Relaxed structures from a DFT study of these cases:
- an O vacancy with added H near the interface of amorphous Al2O3 on amorphous InGaZnO4
- an O vacancy near the interface of amorphous Al2O3 on amorphous InGaZnO4

They can include metastable forms and reference structures, such as a clean host or a free molecule. Learned potentials proposed many of the starting structures, and made any amorphous part.

A periodic cell (Al52Ga20HIn20O157Zn20, charge +3), relaxed in r2SCAN:
270
Lattice="11 0 0 0 11 0 0 0 25.6374" pbc="T T T"
O 7.572 9.494 0.25
O 0.275 9.938 0.246
Ga 8.303 3.752 0.323
In 2.583 3.97 0.525
O 5.678 7.197 0.637
Zn 3.561 0.573 0.716
Zn 6.98 0.266 0.771
Ga 5.702 5.321 1.078
O 8.965 5.347 1.068
In 3.576 7.526 1.117
In 9.411 9.114 1.064
O 5.885 3.267 1.199
In 10.945 6.166 1.167
O 1.403 7.743 1.16
O 3.85 5.394 1.377
O 9.098 2.692 1.644
O 3.11 2.222 1.707
Zn 0.004 2.931 1.673
O 3.298 9.914 1.722
O 0.406 0.996 1.764
Zn 1.428 9.665 1.852
O 0.925 4.529 2.21
O 5.81 0.338 2.436
O 8.725 10.664 2.444
O 9.625 7.564 2.547
Ga 5.765 2.177 2.603
O 6.395 5.627 2.872
Zn 8.428 5.844 2.907
Ga 10.297 0.37 3.068
O 4.283 7.758 3.127
Ga 2.849 2.09 3.497
Zn 8.842 2.955 3.527
O 0.323 9.773 3.483
In 4.223 9.95 3.584
O 1.032 6.773 3.798
O 7.129 2.197 3.867
O 4.592 2.775 3.933
Zn 4.955 4.786 3.943
Ga 1.315 4.928 4.004
Ga 10.685 8.017 3.997
In 7.322 10.982 4.151
O 9.346 4.642 4.256
Zn 2.862 7.185 4.323
In 6.023 7.403 4.315
O 1.599 3.064 4.359
O 2.921 0.518 4.475
O 10.061 1.526 4.487
O 3.188 5.248 4.61
O 5.957 9.472 4.585
O 7.911 7.013 5.04
Zn 1.474 10.199 5.006
O 2.918 8.934 5.148
Ga 5.819 2.549 5.489
O 6.166 4.384 5.548
O 8.724 10.097 5.453
Zn 0.154 2.948 5.668
O 10.661 8.219 5.809
In 8.269 5.105 5.945
O 6.659 1.011 6
O 0.848 4.918 5.968
O 5.012 6.92 6.144
In 2.82 4.151 6.429
In 9.694 0.583 6.457
Zn 2.895 0.979 6.593
O 4.238 2.471 6.612
In 8.64 8.326 6.618
Zn 0.285 6.578 6.715
O 0.719 10.814 6.682
In 3.878 8.423 6.947
O 1.624 2.497 7.145
O 9.815 2.623 7.092
Zn 5.654 5.461 7.333
O 9.4 6.39 7.373
O 4.127 10.563 7.359
O 1.757 7.728 7.559
Ga 0.744 9.3 7.743
In 6.333 10.942 7.72
O 7.473 4.463 7.795
O 7.007 8.935 7.826
O 4.002 4.58 8.145
O 8.423 0.491 8.191
In 8.116 2.622 8.54
O 10.054 9.128 8.544
Ga 4.405 2.725 8.552
O 6.089 1.944 8.683
In 0.338 2.987 8.72
Zn 8.598 5.56 8.977
O 4.154 8.45 9.066
O 5.9 6.189 9.21
O 1.892 9.82 9.214
Ga 3.818 10.376 9.252
O 3.323 1.316 9.409
Zn 2.255 7.743 9.535
O 9.597 3.914 9.619
In 6.268 8.21 9.625
O 10.773 1.308 9.858
O 5.635 10.5 9.919
Ga 9.934 7.964 10.006
In 9.219 10.97 10.047
Zn 1.43 0.415 10.07
O 1.778 3.728 10.095
Ga 4.606 5.266 10.123
O 0.442 6.973 10.158
O 8.306 7.082 10.181
O 4.586 3.425 10.42
Zn 6.059 1.48 10.643
O 8.024 1.648 10.661
O 3.121 6.361 10.687
Ga 3.001 2.59 11.075
In 1.149 5.374 11.24
O 9.78 9.374 11.266
In 9.455 2.925 11.563
O 1.988 1.162 11.708
O 3.301 9.289 11.74
Zn 7.472 6.217 11.815
Ga 4.205 7.506 11.838
O 5.892 8.437 11.841
O 5.369 5.878 11.899
O 4.886 1.218 12.159
Zn 5.005 10.294 12.158
O 8.114 4.431 12.298
O 0.087 3.851 12.371
O 9.944 1.121 12.842
O 3.153 3.401 12.929
Ga 0.801 0.958 13.043
Ga 9.823 8.72 13.009
O 8.256 7.651 13.114
Zn 4.293 5.065 13.329
O 1.606 5.558 13.292
O 0.568 8.011 13.275
Ga 2.306 9.006 13.314
O 3.499 7.411 13.502
Ga 4.618 2.265 13.618
Al 1.33 3.835 13.683
Ga 6.656 8.395 13.665
O 5.772 3.661 13.834
Al 7.432 4.127 13.859
O 6.211 10.158 13.898
O 1.349 10.496 13.973
O 1.113 2.215 14.28
H 9.571 3.37 14.262
Al 0.815 6.645 14.46
O 9.547 9.741 14.514
O 8.736 3.119 14.699
In 9.354 0.82 14.846
O 7.382 5.563 14.882
O 3.173 9.26 15.092
O 5.817 7.612 15.228
O 5.062 1.422 15.277
O 4.177 5.677 15.268
O 10.257 6.943 15.316
Al 3.713 7.546 15.326
O 0.946 4.351 15.475
Al 6.046 10.927 15.471
O 2.049 6.798 15.684
Al 1.927 10.335 15.726
O 3.113 3.331 15.845
Al 5.833 5.735 15.85
Al 8.67 6.33 15.9
Al 9.987 8.696 15.88
Al 1.352 2.5 16.045
Al 2.571 5.056 16.026
O 7.698 0.326 16.078
O 10.469 1.925 16.327
O 8.359 8.076 16.345
O 2.114 0.937 16.379
O 0.458 9.51 16.44
Al 4.59 2.701 16.506
O 5.695 4.1 16.732
O 5.585 9.736 16.715
Al 9.401 3.229 16.846
O 8.819 4.907 16.943
Al 6.654 8.233 16.896
O 7.775 2.633 17.338
O 6.698 6.343 17.349
O 4.029 7.636 17.274
Al 7.174 4.276 17.663
O 2.733 10.076 17.706
Al 7.775 0.948 17.782
O 2.609 5.194 17.807
Al 4.264 9.299 17.825
O 4.235 1.883 18.001
O 1.4 2.647 18.021
Al 2.571 0.967 18.184
Al 0.983 9.481 18.183
Al 2.839 6.853 18.351
O 1.396 7.798 18.541
O 9.303 0.651 18.643
O 9.969 3.3 18.553
O 6.384 0.395 18.668
Al 1.382 4.303 18.734
O 6.85 8.485 18.678
O 10.279 8.987 18.749
O 0.878 0.203 18.831
Al 10.829 1.758 18.78
O 0.126 5.522 18.869
Al 7.257 6.75 19.127
O 9.002 6.67 19.245
O 7.479 4.674 19.344
Al 9.461 4.876 19.332
Al 10.742 7.281 19.281
Al 5.063 1.426 19.552
O 4.588 9.269 19.62
Al 9.485 10.221 19.703
Al 6.387 9.899 19.843
O 3.284 0.784 19.945
O 3.506 6.691 19.984
O 5.992 6.352 20.318
O 2.009 4.203 20.404
O 0.485 1.926 20.484
O 5.971 2.745 20.473
O 7.993 10.185 20.551
Al 1.016 0.182 20.746
Al 6.165 4.583 20.812
Al 4.896 7.714 20.77
O 2.011 9.669 20.8
O 5.552 0.288 20.934
O 9.807 4.638 21.042
O 0.129 7.346 21.01
Al 3.739 10.323 21.022
O 10.441 10.436 21.122
Al 3.02 5.472 21.157
Al 1.359 2.976 21.543
O 6.259 8.724 21.451
O 4.438 4.55 21.691
Al 6.6 1.615 21.847
Al 1.641 8.137 21.786
Al 0.099 5.732 21.922
O 3.658 8.342 21.986
O 1.893 6.297 22.224
Al 7.608 9.604 22.181
O 8.254 2.327 22.274
O 7.192 4.853 22.316
O 1.06 0.446 22.547
O 2.744 2.429 22.537
Al 8.843 4.156 22.453
O 0.555 4.004 22.691
O 3.877 10.898 22.816
Al 10.624 10.252 22.9
O 7.016 0.096 23.047
Al 4.179 3.346 22.967
O 9.086 9.07 23.014
O 5.621 2.345 23.172
O 9.817 5.921 23.167
O 0.772 8.843 23.279
Al 2.506 0.841 23.355
O 5.028 6.494 23.522
Al 4.158 7.971 23.64
Al 6.567 5.784 23.708
Al 9.291 7.457 23.802
Al 5.372 10.864 23.795
Al 8.701 1.698 23.891
O 10.029 0.547 24.197
O 9.338 3.524 24.209
O 7.583 7.175 24.208
O 5.391 9.149 24.26
Al 0.115 3.962 24.367
O 4.083 3.485 24.728
O 2.855 8.101 24.797
O 2.159 0.555 25.014
Al 1.06 8.415 25.03
Al 5.739 2.654 25.062
O 6.687 4.62 25.088
O 7.526 1.966 25.219
O 1.017 5.181 25.241
Al 6.569 8.239 25.217
O 5.224 0.822 25.302
O 10.281 7.684 25.262
O 0.61 2.61 25.384
Al 0.452 0.776 25.53

A periodic cell (Al52Ga20HIn20O157Zn20, net moment 1 μB), relaxed in r2SCAN:
270
Lattice="11 0 0 0 11 0 0 0 25.6374" pbc="T T T"
O 7.592 9.487 0.201
O 0.298 9.921 0.222
Ga 8.302 3.764 0.322
In 2.579 3.952 0.499
O 5.706 7.179 0.629
Zn 7.005 0.263 0.727
Zn 3.584 0.543 0.704
In 9.426 9.098 1.049
Ga 5.699 5.297 1.075
O 8.971 5.344 1.083
In 3.584 7.519 1.083
O 1.401 7.727 1.127
O 5.869 3.234 1.166
In 10.957 6.152 1.19
O 3.845 5.39 1.306
O 3.099 2.211 1.643
O 9.096 2.672 1.6
O 3.348 9.809 1.591
O 0.411 0.971 1.736
Zn 10.999 2.896 1.653
Zn 1.469 9.65 1.846
O 0.945 4.477 2.17
O 5.811 0.301 2.341
O 8.769 10.637 2.414
O 9.639 7.557 2.527
Ga 5.784 2.133 2.574
O 6.393 5.558 2.853
Zn 8.44 5.832 2.95
Ga 10.346 0.315 3.075
O 4.291 7.698 3.088
Ga 2.833 2.04 3.44
Zn 8.848 2.896 3.506
O 0.377 9.739 3.48
In 4.258 9.884 3.498
O 1.032 6.724 3.687
O 7.155 2.109 3.809
O 4.583 2.704 3.888
Zn 4.973 4.719 3.97
Ga 1.322 4.881 3.973
Ga 10.718 7.991 3.977
In 7.357 10.94 4.122
O 2.894 0.373 4.154
O 9.364 4.572 4.24
O 1.604 3.015 4.343
Zn 2.855 7.129 4.267
In 6.027 7.332 4.295
O 10.087 1.484 4.467
O 6.016 9.398 4.458
O 3.188 5.201 4.568
O 7.931 6.907 4.982
Zn 1.576 10.209 5.026
O 2.933 8.849 5.115
O 8.757 10.075 5.444
Ga 5.696 2.453 5.502
O 6.159 4.257 5.522
Zn 0.109 2.968 5.646
O 10.651 8.15 5.777
O 6.554 0.912 5.924
O 0.834 4.927 5.897
In 8.278 5 5.95
O 5.04 6.839 6.122
In 2.775 4.097 6.408
In 9.743 0.565 6.464
O 4.121 2.376 6.59
In 8.643 8.26 6.575
Zn 0.266 6.548 6.743
O 0.808 10.779 6.721
In 3.852 8.307 6.926
O 9.7 2.658 7.013
Zn 2.715 0.953 7.063
O 1.479 2.548 7.16
O 4.118 10.419 7.301
Zn 5.64 5.405 7.353
O 9.382 6.326 7.383
O 1.724 7.692 7.605
In 6.311 10.85 7.656
O 7.405 4.449 7.782
O 7.004 8.849 7.774
Ga 0.783 9.304 7.862
O 8.394 0.446 8.123
O 3.986 4.542 8.079
In 8.053 2.576 8.494
O 6.037 1.893 8.637
Ga 4.368 2.721 8.555
O 10.083 9.077 8.603
In 0.209 3.07 8.757
Zn 8.506 5.541 9.005
O 4.16 8.343 9.043
O 3.273 1.191 9.1
Ga 3.826 10.244 9.203
O 5.918 6.125 9.257
O 1.911 9.784 9.332
O 10.866 1.19 9.622
O 9.413 3.843 9.631
Zn 2.228 7.63 9.569
In 6.277 8.168 9.615
O 5.625 10.414 9.858
O 1.656 3.898 9.99
In 9.295 10.925 9.965
Zn 1.582 0.545 10.071
Ga 9.963 7.923 10.1
O 8.293 7.094 10.204
Ga 4.643 5.279 10.261
O 4.503 3.405 10.398
O 0.463 6.947 10.363
Zn 6.071 1.321 10.543
O 8.025 1.534 10.595
O 3.168 6.404 10.742
Ga 2.829 3 11.178
O 9.747 9.374 11.295
In 1.177 5.347 11.546
In 9.216 2.878 11.644
O 2.154 1.377 11.686
O 3.372 9.326 11.813
Zn 7.476 6.312 11.881
Ga 4.21 7.495 11.943
O 5.403 5.914 11.978
O 5.894 8.467 11.972
O 5.233 1.188 12.251
O 10.944 3.696 12.255
O 8.076 4.544 12.324
Zn 5.037 10.297 12.251
O 2.75 4.226 12.528
O 10.079 1.108 12.784
Ga 0.917 1.235 13.021
Ga 9.788 8.893 13.069
O 8.294 7.705 13.224
Ga 2.292 9.113 13.306
Zn 4.245 4.957 13.378
O 0.554 8.273 13.409
O 3.279 7.321 13.507
O 0.598 5.622 13.626
Ga 5.889 1.979 13.717
Ga 6.688 8.437 13.755
O 7.759 2.302 13.92
O 5.708 3.804 13.921
Al 7.475 4.101 13.88
O 1.513 10.735 13.912
Al 0.166 3.987 14.016
O 6.282 10.193 14.073
O 1.059 2.506 14.301
Al 0.665 6.984 14.634
O 9.485 9.9 14.561
H 9.573 3.854 14.75
In 9.27 1.009 14.755
O 7.461 5.495 15
O 3.101 9.213 15.104
O 5.754 7.574 15.224
Al 3.644 7.494 15.319
O 5.313 1.425 15.412
O 4.119 5.678 15.356
O 10.209 7.217 15.58
Al 1.931 10.418 15.647
O 1.974 6.76 15.749
Al 6.19 10.902 15.682
Al 5.816 5.68 15.829
O 3.058 3.385 15.865
Al 8.641 6.472 15.993
Al 9.831 8.953 16.022
Al 1.402 2.491 16.061
O 0.634 4.242 16.054
Al 2.459 5.041 16.09
O 7.84 0.268 16.229
O 2.229 0.972 16.329
O 10.503 1.892 16.332
O 8.194 8.221 16.337
Al 4.586 2.741 16.433
O 0.45 9.655 16.39
Al 9.877 3.546 16.726
O 5.763 4.071 16.75
O 5.53 9.723 16.797
Al 6.524 8.2 16.922
O 8.959 5.099 17.091
O 8.116 2.781 17.205
O 6.693 6.354 17.337
O 3.973 7.638 17.294
Al 7.315 4.295 17.58
O 2.726 10.137 17.713
Al 7.922 1.13 17.771
O 2.524 5.193 17.861
Al 4.191 9.287 17.853
O 4.283 1.921 17.951
O 1.51 2.561 18.072
Al 0.982 9.565 18.105
Al 2.627 1.026 18.165
Al 2.748 6.859 18.343
O 10.31 3.479 18.528
O 6.499 0.521 18.634
O 1.379 7.917 18.555
O 10.208 9.078 18.611
Al 1.186 4.29 18.677
O 6.769 8.473 18.698
O 9.35 0.807 18.762
Al 10.907 1.783 18.765
O 0.88 0.199 18.862
O 0.123 5.709 18.898
Al 7.225 6.761 19.128
O 7.513 4.705 19.297
Al 9.466 5.016 19.262
O 8.961 6.797 19.315
Al 10.711 7.411 19.284
Al 5.126 1.487 19.482
O 4.572 9.318 19.628
Al 9.498 10.294 19.683
Al 6.398 9.942 19.788
O 3.336 0.857 19.908
O 3.477 6.721 19.951
O 5.966 6.351 20.314
O 6.011 2.777 20.449
O 1.906 4.226 20.363
O 0.47 1.911 20.506
O 8.003 10.17 20.513
Al 4.872 7.736 20.745
Al 1.007 0.18 20.756
Al 6.168 4.595 20.784
O 2.072 9.726 20.845
O 5.58 0.324 20.871
O 9.796 4.679 20.974
O 0.122 7.447 21.01
Al 3.772 10.429 20.968
Al 2.976 5.465 21.076
O 10.456 10.388 21.113
O 6.237 8.741 21.438
Al 1.336 2.998 21.521
O 4.401 4.548 21.626
Al 6.615 1.632 21.828
Al 1.675 8.16 21.785
Al 0.082 5.769 21.85
O 3.644 8.26 21.998
Al 7.603 9.6 22.143
O 1.859 6.281 22.169
O 8.278 2.329 22.255
O 7.2 4.851 22.289
Al 8.873 4.184 22.413
O 2.726 2.443 22.513
O 1.043 0.446 22.558
O 0.491 3.999 22.663
O 3.893 10.919 22.77
Al 4.171 3.365 22.929
Al 10.623 10.239 22.9
O 6.99 0.085 23
O 9.075 9.071 22.995
O 5.632 2.39 23.126
O 9.795 5.935 23.102
Al 2.508 0.847 23.334
O 0.778 8.843 23.275
O 5.033 6.427 23.544
Al 4.163 7.902 23.632
Al 6.587 5.758 23.702
Al 9.29 7.459 23.777
Al 5.369 10.822 23.768
Al 8.73 1.73 23.883
O 10.02 0.537 24.186
O 9.332 3.543 24.196
O 7.585 7.164 24.183
O 5.381 9.11 24.241
Al 0.112 3.953 24.352
O 4.08 3.48 24.688
O 2.844 8.04 24.756
O 2.178 0.547 24.99
Al 5.733 2.64 25.026
Al 1.06 8.39 25.018
O 6.707 4.604 25.078
O 5.217 0.813 25.237
O 7.523 1.951 25.181
O 1.003 5.173 25.221
O 10.279 7.668 25.232
Al 6.579 8.224 25.205
O 0.602 2.587 25.345
Al 0.469 0.754 25.514

A periodic cell (Al52Ga20HIn20O157Zn20, charge +2, net moment 1 μB), relaxed in r2SCAN:
270
Lattice="11 0 0 0 11 0 0 0 25.6374" pbc="T T T"
Ga 8.271 3.712 0.098
O 7.583 9.451 0.229
O 0.296 9.902 0.229
In 2.602 3.977 0.475
Zn 6.834 0.136 0.747
Zn 3.516 0.567 0.706
O 5.734 7.171 0.66
Ga 5.705 5.291 1.085
In 3.619 7.532 1.087
O 1.431 7.722 1.145
In 9.429 9.096 1.058
O 5.812 3.217 1.162
O 8.994 5.207 1.152
In 0.014 6.149 1.219
O 3.855 5.396 1.326
Zn 0.107 2.893 1.612
O 9.141 3.013 1.623
O 3.354 9.83 1.609
O 0.27 0.976 1.694
O 3.02 2.231 1.656
Zn 1.48 9.645 1.827
O 0.943 4.492 2.221
O 5.781 0.301 2.397
O 9.658 7.508 2.533
O 8.774 10.597 2.472
Ga 5.835 2.141 2.586
O 6.42 5.559 2.866
Zn 8.441 5.845 3.028
Ga 10.35 0.287 3.114
O 4.329 7.718 3.097
Ga 2.872 2.072 3.467
O 0.402 9.732 3.477
In 4.275 9.908 3.508
Zn 8.915 2.91 3.583
O 1.079 6.734 3.714
O 7.247 2.077 3.753
O 4.636 2.712 3.905
Zn 5.006 4.733 3.991
Ga 1.365 4.895 4.009
Ga 10.75 7.981 3.972
O 2.915 0.403 4.172
In 7.378 10.943 4.158
O 9.395 4.597 4.287
Zn 2.9 7.146 4.283
In 6.052 7.359 4.301
O 1.649 3.038 4.386
O 10.126 1.493 4.485
O 6.024 9.421 4.51
O 3.23 5.216 4.608
O 7.949 6.925 5
Zn 1.6 10.225 5.016
O 2.969 8.877 5.112
Ga 5.701 2.479 5.548
O 6.21 4.265 5.533
O 8.776 10.12 5.508
Zn 0.16 2.974 5.681
O 10.664 8.164 5.765
O 6.606 0.966 5.945
O 0.872 4.95 5.938
In 8.315 5.025 5.992
O 5.066 6.867 6.124
In 9.774 0.595 6.526
In 2.803 4.132 6.46
O 4.144 2.407 6.626
In 8.681 8.29 6.604
Zn 0.305 6.586 6.749
O 0.835 10.808 6.703
In 3.909 8.366 6.915
O 9.727 2.686 7.03
Zn 2.737 0.979 7.083
O 1.511 2.563 7.183
O 4.157 10.474 7.298
Zn 5.687 5.458 7.359
O 9.417 6.353 7.397
O 1.776 7.744 7.564
In 6.379 10.876 7.67
O 7.437 4.481 7.812
O 7.033 8.86 7.793
Ga 0.807 9.333 7.838
O 4.06 4.572 8.102
O 8.433 0.484 8.188
In 8.091 2.619 8.546
O 10.09 9.118 8.527
Ga 4.425 2.744 8.58
O 6.084 1.924 8.667
In 0.246 3.078 8.789
Zn 8.546 5.571 9.026
O 4.199 8.391 9.04
O 3.32 1.224 9.149
Ga 3.89 10.296 9.197
O 5.933 6.18 9.251
O 1.955 9.811 9.297
O 10.944 1.15 9.514
Zn 2.302 7.741 9.538
O 9.473 3.888 9.653
In 6.306 8.206 9.66
O 1.83 3.945 9.841
O 5.705 10.435 9.813
Ga 9.929 7.995 10.025
In 9.332 0.034 10.062
Zn 1.617 0.516 10.108
Ga 4.652 5.302 10.212
O 0.461 7.045 10.175
O 8.304 7.113 10.216
O 4.531 3.436 10.427
Zn 6.128 1.303 10.575
O 8.072 1.634 10.625
O 3.144 6.411 10.714
Ga 2.855 2.956 11.105
In 1.182 5.46 11.244
O 9.752 9.404 11.263
O 2.169 1.363 11.711
In 9.285 2.935 11.759
O 3.349 9.317 11.832
O 0.224 3.591 11.883
O 5.386 5.898 11.947
Zn 7.497 6.273 11.941
Ga 4.219 7.496 11.948
O 5.877 8.475 11.943
O 5.224 1.195 12.238
Zn 4.969 10.309 12.38
O 8.236 4.588 12.461
O 2.747 4.11 12.594
O 10.104 1.107 12.726
Ga 0.921 1.11 13.048
Ga 9.775 8.868 13.043
O 8.262 7.732 13.169
O 0.519 8.179 13.341
Ga 2.261 9.03 13.325
Al 1.121 3.887 13.36
Zn 4.332 4.938 13.406
O 0.662 5.537 13.443
O 3.28 7.273 13.488
Ga 5.927 2.014 13.684
O 7.8 2.229 13.811
Ga 6.667 8.425 13.767
O 5.837 3.829 13.921
O 1.474 10.643 13.935
Al 7.671 4.074 14.052
O 6.225 10.18 14.059
O 1.055 2.468 14.286
Al 0.616 6.844 14.546
O 9.489 9.89 14.524
In 9.258 1.003 14.761
H 9.245 3.832 14.993
O 7.436 5.566 15.031
O 3.082 9.167 15.09
O 5.736 7.595 15.224
Al 3.622 7.457 15.324
O 5.303 1.444 15.366
O 4.126 5.661 15.355
O 10.177 7.153 15.497
O 1.933 6.685 15.669
Al 1.931 10.37 15.695
Al 6.15 10.909 15.671
O 3.024 3.379 15.82
Al 5.816 5.697 15.866
Al 9.84 8.905 15.968
Al 1.325 2.483 16.093
Al 8.633 6.443 16.05
O 7.803 0.251 16.214
Al 2.449 5.024 16.157
O 2.184 0.963 16.305
O 10.473 1.88 16.286
Al 4.562 2.74 16.413
O 0.665 4.218 16.384
O 8.214 8.209 16.354
O 0.429 9.608 16.392
Al 9.825 3.539 16.707
O 5.739 4.073 16.761
O 5.511 9.726 16.799
Al 6.539 8.222 16.938
O 8.059 2.741 17.242
O 8.901 5.092 17.185
O 3.93 7.634 17.284
O 6.644 6.392 17.372
Al 7.273 4.246 17.631
O 2.696 10.116 17.672
Al 7.899 1.09 17.776
O 4.257 1.894 17.916
O 2.581 5.194 17.903
Al 4.173 9.278 17.853
O 1.486 2.49 18.113
Al 0.942 9.53 18.117
Al 2.598 1 18.154
Al 2.753 6.855 18.381
O 10.251 3.426 18.547
Al 1.116 4.279 18.52
O 1.37 7.892 18.565
O 10.192 9.035 18.63
O 6.473 0.498 18.658
O 6.776 8.496 18.717
O 9.333 0.759 18.758
Al 10.882 1.758 18.813
O 0.859 0.153 18.89
O 0.078 5.69 18.871
Al 7.208 6.771 19.145
O 7.45 4.692 19.333
Al 9.438 4.987 19.266
Al 10.688 7.377 19.292
O 8.933 6.777 19.369
Al 5.085 1.463 19.458
O 4.563 9.313 19.637
Al 9.479 10.252 19.684
Al 6.388 9.947 19.804
O 3.357 0.806 19.888
O 3.477 6.731 19.981
O 1.859 4.225 20.305
O 5.941 2.788 20.419
O 5.961 6.375 20.352
O 7.99 10.164 20.541
O 0.436 1.859 20.551
Al 0.966 0.135 20.779
Al 6.139 4.609 20.766
Al 4.857 7.737 20.765
O 5.596 0.328 20.923
O 2.049 9.7 20.862
O 9.762 4.64 20.993
Al 2.945 5.431 21.042
O 0.129 7.41 21.006
Al 3.741 10.389 20.981
O 10.426 10.33 21.126
Al 1.325 3.005 21.471
O 6.209 8.757 21.485
O 4.379 4.541 21.633
Al 6.553 1.685 21.746
Al 0.085 5.734 21.842
Al 1.667 8.113 21.782
O 3.638 8.281 22.012
Al 7.615 9.557 22.149
O 8.219 2.257 22.245
O 1.874 6.259 22.171
O 7.173 4.796 22.289
Al 8.831 4.069 22.39
O 2.703 2.402 22.477
O 1.009 0.369 22.597
O 0.522 3.992 22.651
O 3.875 10.906 22.787
Al 4.139 3.327 22.899
Al 10.612 10.163 22.899
O 9.066 9.024 23.014
O 7.093 0.073 23.115
O 5.596 2.32 23.129
O 9.882 5.953 23.131
Al 2.473 0.828 23.329
O 0.754 8.77 23.295
O 5.052 6.455 23.584
Al 4.165 7.919 23.634
Al 6.59 5.744 23.677
Al 8.447 1.325 23.773
Al 9.324 7.43 23.794
Al 5.362 10.828 23.752
O 9.933 0.429 24.178
O 9.294 3.637 24.151
O 7.616 7.114 24.21
O 5.399 9.12 24.25
Al 0.069 3.969 24.316
O 4.059 3.453 24.668
O 2.862 8.056 24.781
O 2.133 0.567 24.997
Al 5.686 2.612 25.034
Al 1.071 8.367 25.028
O 6.676 4.597 25.077
O 7.512 1.931 25.195
Al 6.584 8.187 25.185
O 5.197 0.786 25.26
O 0.503 2.568 25.305
O 1 5.137 25.252
O 10.265 7.631 25.301
Al 0.391 0.742 25.458
